Relaxed structures from a DFT study of SiCl3 adsorbed on Si-terminated C54-TiSi2(111)

They can include metastable forms and reference structures, such as a clean host or a free molecule. Learned potentials proposed many of the starting structures, and made any amorphous part.

A slab (Cl3Si49Ti24), relaxed in rev-vdW-DF2 with the first 30 atoms held:
76
Lattice="11.8869 0 0 -3.2621 11.4608 0 0 0 22.5" pbc="T T F"
Si 0.07 2.651 6
Si 6.014 2.651 6
Si 2.945 6.471 6
Si 8.889 6.471 6
Si -0.123 10.292 6
Si 5.82 10.292 6
Si 3.042 1.896 6.934
Si 8.986 1.896 6.934
Si -0.026 5.716 6.934
Si 5.917 5.716 6.934
Si 2.849 9.536 6.934
Si 8.792 9.536 6.934
Ti 5.072 0.384 7.256
Ti 11.016 0.384 7.256
Ti 2.004 4.204 7.256
Ti 7.947 4.204 7.256
Ti -1.065 8.024 7.256
Ti 4.879 8.024 7.256
Ti -0.968 3.448 8.19
Ti 4.975 3.448 8.19
Ti 1.907 7.269 8.19
Ti 7.85 7.269 8.19
Ti -1.162 11.089 8.19
Ti 4.782 11.089 8.19
Si 1.062 1.936 8.512
Si 7.005 1.936 8.512
Si 3.937 5.757 8.512
Si 9.88 5.757 8.512
Si 0.868 9.577 8.512
Si 6.812 9.577 8.512
Si -2.155 8.866 9.442
Si 3.996 1.211 9.459
Si 9.937 1.212 9.458
Si 0.929 5.032 9.459
Si 6.864 5.025 9.456
Si 3.805 8.853 9.455
Si 2.924 3.455 9.739
Si 8.858 3.45 9.73
Si -0.158 7.275 9.734
Si 5.801 7.276 9.734
Si 2.728 11.093 9.735
Si 8.67 11.103 9.734
Si -0.047 2.692 10.541
Si 5.885 2.697 10.543
Si 2.841 6.525 10.528
Si 8.767 6.534 10.531
Si -0.247 10.339 10.534
Si 5.697 10.345 10.539
Ti 1.991 1.181 11.131
Ti 7.933 1.185 11.126
Ti -1.084 4.991 11.1
Ti 4.87 5.007 11.142
Ti 1.807 8.823 11.12
Ti 7.737 8.829 11.13
Ti 4.928 0.447 11.897
Ti 10.868 0.451 11.9
Ti 1.866 4.269 11.901
Ti 7.798 4.266 11.9
Ti 4.736 8.094 11.894
Ti -1.201 8.075 11.954
Si 0.721 6.554 12.247
Si -2.326 10.399 12.241
Si 3.811 2.745 12.266
Si 9.753 2.752 12.256
Si 6.701 6.579 12.26
Si 3.611 10.39 12.275
Si 0.192 2.635 12.903
Si 6.147 2.606 12.905
Si 9.032 6.396 12.882
Si 3.048 6.451 12.891
Si 0.022 10.234 12.896
Si 5.951 10.248 12.899
Si -0.805 7.712 14.51
Cl -0.812 5.767 15.357
Cl 0.959 8.516 15.401
Cl -2.298 8.706 15.628

A slab (Cl3Si49Ti24), relaxed in rev-vdW-DF2 with the first 30 atoms held:
76
Lattice="11.8869 0 0 -3.2621 11.4608 0 0 0 22.5" pbc="T T F"
Si 0.07 2.651 6
Si 6.014 2.651 6
Si 2.945 6.471 6
Si 8.889 6.471 6
Si -0.123 10.292 6
Si 5.82 10.292 6
Si 3.042 1.896 6.934
Si 8.986 1.896 6.934
Si -0.026 5.716 6.934
Si 5.917 5.716 6.934
Si 2.849 9.536 6.934
Si 8.792 9.536 6.934
Ti 5.072 0.384 7.256
Ti 11.016 0.384 7.256
Ti 2.004 4.204 7.256
Ti 7.947 4.204 7.256
Ti -1.065 8.024 7.256
Ti 4.879 8.024 7.256
Ti -0.968 3.448 8.19
Ti 4.975 3.448 8.19
Ti 1.907 7.269 8.19
Ti 7.85 7.269 8.19
Ti -1.162 11.089 8.19
Ti 4.782 11.089 8.19
Si 1.062 1.936 8.512
Si 7.005 1.936 8.512
Si 3.937 5.757 8.512
Si 9.88 5.757 8.512
Si 0.868 9.577 8.512
Si 6.812 9.577 8.512
Si 3.982 1.225 9.442
Si 9.942 1.213 9.455
Si 0.924 5.032 9.458
Si 6.871 5.031 9.458
Si -2.148 8.845 9.456
Si 3.804 8.852 9.459
Si 2.92 3.463 9.734
Si 8.865 3.453 9.735
Si -0.154 7.271 9.73
Si 5.798 7.276 9.738
Si 2.717 11.095 9.734
Si 8.675 11.096 9.735
Si -0.054 2.704 10.539
Si 5.89 2.698 10.534
Si 2.828 6.512 10.541
Si 8.759 6.516 10.543
Si 5.716 10.346 10.528
Si -0.245 10.354 10.531
Ti 1.987 1.188 11.13
Ti 7.943 1.182 11.121
Ti -1.079 5.005 11.126
Ti 4.865 5.001 11.13
Ti 1.791 8.811 11.1
Ti 7.744 8.826 11.141
Ti 10.873 0.453 11.894
Ti 1.856 4.271 11.9
Ti 7.802 4.267 11.897
Ti -1.214 8.086 11.9
Ti 4.741 8.089 11.902
Ti 4.936 0.435 11.953
Si 3.811 2.759 12.241
Si 3.595 10.374 12.249
Si 9.748 2.75 12.275
Si 0.741 6.572 12.256
Si 6.686 6.565 12.266
Si -2.312 10.399 12.26
Si 0.201 2.607 12.899
Si 6.158 2.594 12.896
Si 9.021 6.426 12.905
Si 3.067 6.454 12.903
Si 0.018 10.216 12.88
Si 5.923 10.271 12.891
Si 5.32 0.071 14.511
Cl 7.079 0.878 15.409
Cl 2.052 9.587 15.358
Cl 3.819 1.059 15.625

A slab (Cl3Si49Ti24), relaxed in rev-vdW-DF2 with the first 30 atoms held:
76
Lattice="11.8869 0 0 -3.2621 11.4608 0 0 0 22.5" pbc="T T F"
Si 0.07 2.651 6
Si 6.014 2.651 6
Si 2.945 6.471 6
Si 8.889 6.471 6
Si -0.123 10.292 6
Si 5.82 10.292 6
Si 3.042 1.896 6.934
Si 8.986 1.896 6.934
Si -0.026 5.716 6.934
Si 5.917 5.716 6.934
Si 2.849 9.536 6.934
Si 8.792 9.536 6.934
Ti 5.072 0.384 7.256
Ti 11.016 0.384 7.256
Ti 2.004 4.204 7.256
Ti 7.947 4.204 7.256
Ti -1.065 8.024 7.256
Ti 4.879 8.024 7.256
Ti -0.968 3.448 8.19
Ti 4.975 3.448 8.19
Ti 1.907 7.269 8.19
Ti 7.85 7.269 8.19
Ti -1.162 11.089 8.19
Ti 4.782 11.089 8.19
Si 1.062 1.936 8.512
Si 7.005 1.936 8.512
Si 3.937 5.757 8.512
Si 9.88 5.757 8.512
Si 0.868 9.577 8.512
Si 6.812 9.577 8.512
Si 9.926 1.226 9.446
Si 3.99 1.212 9.467
Si 0.93 5.029 9.46
Si 6.866 5.035 9.454
Si -2.143 8.852 9.471
Si 3.798 8.853 9.458
Si 2.923 3.458 9.74
Si 8.859 3.463 9.736
Si -0.147 7.272 9.733
Si 5.79 7.275 9.73
Si 2.732 11.102 9.734
Si 8.642 11.105 9.745
Si -0.057 2.692 10.523
Si 5.899 2.707 10.541
Si 2.824 6.527 10.541
Si 8.767 6.524 10.537
Si -0.227 10.34 10.477
Si 5.703 10.354 10.528
Ti 7.94 1.19 11.128
Ti -1.079 5.003 11.127
Ti 4.868 5.01 11.128
Ti 1.79 8.829 11.142
Ti 7.742 8.832 11.126
Ti 1.982 1.154 11.194
Ti 4.947 0.477 11.884
Ti 10.835 0.469 11.912
Ti 1.87 4.281 11.895
Ti 7.788 4.285 11.896
Ti -1.205 8.099 11.892
Ti 4.722 8.091 11.893
Si 0.731 6.567 12.25
Si 3.799 2.753 12.27
Si 9.733 2.773 12.276
Si 6.681 6.588 12.259
Si 3.605 10.4 12.265
Si -2.444 10.321 12.583
Si -0.039 10.313 12.802
Si 6.143 2.628 12.902
Si 0.177 2.659 12.871
Si 3.065 6.438 12.905
Si 9.011 6.46 12.895
Si 5.932 10.223 12.881
Si -2.863 10.53 14.92
Cl 11.057 0.647 15.532
Cl 8.102 8.825 15.67
Cl -1.109 10.792 16.008

A slab (Cl3Si49Ti24), relaxed in rev-vdW-DF2 with the first 30 atoms held:
76
Lattice="11.8869 0 0 -3.2621 11.4608 0 0 0 22.5" pbc="T T F"
Si 0.07 2.651 6
Si 6.014 2.651 6
Si 2.945 6.471 6
Si 8.889 6.471 6
Si -0.123 10.292 6
Si 5.82 10.292 6
Si 3.042 1.896 6.934
Si 8.986 1.896 6.934
Si -0.026 5.716 6.934
Si 5.917 5.716 6.934
Si 2.849 9.536 6.934
Si 8.792 9.536 6.934
Ti 5.072 0.384 7.256
Ti 11.016 0.384 7.256
Ti 2.004 4.204 7.256
Ti 7.947 4.204 7.256
Ti -1.065 8.024 7.256
Ti 4.879 8.024 7.256
Ti -0.968 3.448 8.19
Ti 4.975 3.448 8.19
Ti 1.907 7.269 8.19
Ti 7.85 7.269 8.19
Ti -1.162 11.089 8.19
Ti 4.782 11.089 8.19
Si 1.062 1.936 8.512
Si 7.005 1.936 8.512
Si 3.937 5.757 8.512
Si 9.88 5.757 8.512
Si 0.868 9.577 8.512
Si 6.812 9.577 8.512
Si 6.858 5.046 9.446
Si 3.991 1.212 9.458
Si 9.938 1.212 9.471
Si 0.921 5.032 9.467
Si -2.138 8.849 9.46
Si 3.798 8.856 9.454
Si 2.925 3.461 9.734
Si 8.836 3.464 9.745
Si -0.146 7.278 9.74
Si 5.791 7.283 9.736
Si 2.722 11.096 9.73
Si 8.672 11.092 9.733
Si -0.033 2.7 10.476
Si 5.896 2.713 10.528
Si 2.83 6.527 10.541
Si 8.761 6.512 10.523
Si -0.244 10.347 10.541
Si 5.698 10.344 10.537
Ti 1.983 1.188 11.142
Ti 7.935 1.191 11.125
Ti 4.872 5.01 11.128
Ti 1.799 8.83 11.128
Ti 7.739 8.823 11.127
Ti -1.087 4.974 11.193
Ti 4.916 0.451 11.893
Ti 10.876 0.458 11.892
Ti 1.878 4.297 11.884
Ti 7.766 4.289 11.912
Ti -1.198 8.101 11.895
Ti 4.72 8.105 11.896
Si -2.337 10.387 12.25
Si 3.798 2.759 12.265
Si 0.73 6.573 12.27
Si 6.665 6.593 12.275
Si 3.613 10.408 12.259
Si 9.636 2.68 12.582
Si 0.154 2.672 12.801
Si 6.125 2.582 12.881
Si 3.075 6.447 12.903
Si 8.996 6.479 12.871
Si -0.004 10.257 12.905
Si 5.943 10.28 12.895
Si 9.219 2.889 14.919
Cl 7.988 4.466 15.532
Cl 8.304 1.184 15.674
Cl 10.975 3.157 16.002
